Relaxed structures: Im-3m Nb(110) on P63/mmc PtSn(10-10)

6 cells of Nb(110) on 2 of PtSn(10-10), with [1-1-1] along [0001]; the film is strained by +2.3% and −4.2% in the plane and +1.7% along its normal. The learned potential PET-MAD placed the film on the substrate, for up to three pairs of terminations. DFT then relaxed up to 6 Å on each side of the interface, with the rest of the substrate held and the rest of the film rigid, and the same atoms of each slab alone.

The interface (Nb30Pt16Sn16), relaxed in r2SCAN+rVV10:
62
Lattice="0 5.4663 0 -8.2561 0 0 0 0 38.4" pbc="T T F"
Sn -4.129 1.37 7.255
Sn -0.001 1.37 7.255
Pt -6.196 2.757 8.312
Pt -2.067 2.757 8.312
Pt -6.196 5.452 8.315
Pt -2.068 5.452 8.315
Sn -4.129 4.101 9.449
Sn -0.001 4.101 9.449
Sn -6.19 1.369 10.647
Sn -2.062 1.369 10.647
Pt -4.129 2.734 11.828
Pt -0.001 2.734 11.828
Pt -4.13 5.465 11.826
Pt -0.002 5.465 11.826
Sn -6.192 4.1 13.002
Sn -2.064 4.1 13.002
Sn -4.128 1.367 14.194
Sn 0 1.367 14.194
Pt -6.159 2.657 15.423
Pt -2.1 2.659 15.419
Pt -6.339 5.418 15.354
Pt -1.922 5.423 15.357
Sn -4.129 4.391 16.302
Sn -0.005 3.873 16.642
Pt -4.134 2.367 17.791
Sn -6.409 0.915 17.895
Sn -1.853 0.911 17.905
Pt -0.044 4.728 19.312
Pt -4.138 0.199 19.451
Sn -5.785 3.54 19.511
Sn -2.475 3.508 19.495
Pt -8.191 1.994 19.671
Nb -1.343 0.717 21.664
Nb -6.81 5.433 21.691
Nb -4.063 1.681 21.762
Nb -1.216 3.459 21.939
Nb -4.046 4.401 21.877
Nb -6.776 2.631 21.965
Nb -5.418 0.752 24.133
Nb -2.662 5.324 24.14
Nb -8.195 1.676 24.166
Nb -2.678 2.58 24.181
Nb -5.424 3.495 24.199
Nb -8.169 4.44 24.172
Nb -1.3 0.76 26.511
Nb -4.052 1.671 26.511
Nb -6.804 2.582 26.511
Nb -1.3 3.493 26.511
Nb -4.052 4.404 26.511
Nb -6.804 5.315 26.511
Nb -5.43 0.762 28.888
Nb -8.182 1.673 28.888
Nb -2.678 2.584 28.888
Nb -5.43 3.495 28.888
Nb -8.182 4.406 28.888
Nb -2.678 5.317 28.888
Nb -1.305 0.759 31.144
Nb -4.057 1.67 31.144
Nb -6.809 2.581 31.144
Nb -1.305 3.492 31.144
Nb -4.057 4.403 31.144
Nb -6.809 5.314 31.144

The strained slab of Im-3m Nb(110) alone (Nb30), relaxed in r2SCAN+rVV10:
30
Lattice="0 5.4663 0 -8.2561 0 0 0 0 22.4" pbc="T T F"
Nb -1.313 0.802 6.569
Nb -4.065 1.713 6.569
Nb -6.817 2.624 6.569
Nb -1.313 3.535 6.569
Nb -4.065 4.446 6.569
Nb -6.817 5.357 6.569
Nb -5.438 0.804 8.825
Nb -8.19 1.715 8.825
Nb -2.686 2.626 8.825
Nb -5.438 3.537 8.825
Nb -8.19 4.448 8.825
Nb -2.686 5.359 8.825
Nb -1.308 0.802 11.198
Nb -4.06 1.713 11.198
Nb -6.812 2.624 11.198
Nb -1.308 3.535 11.198
Nb -4.06 4.446 11.198
Nb -6.812 5.357 11.198
Nb -5.438 0.804 13.574
Nb -8.19 1.715 13.574
Nb -2.686 2.626 13.574
Nb -5.438 3.537 13.574
Nb -8.19 4.448 13.574
Nb -2.686 5.359 13.574
Nb -1.313 0.801 15.831
Nb -4.065 1.712 15.831
Nb -6.817 2.623 15.831
Nb -1.313 3.534 15.831
Nb -4.065 4.446 15.831
Nb -6.817 5.356 15.831
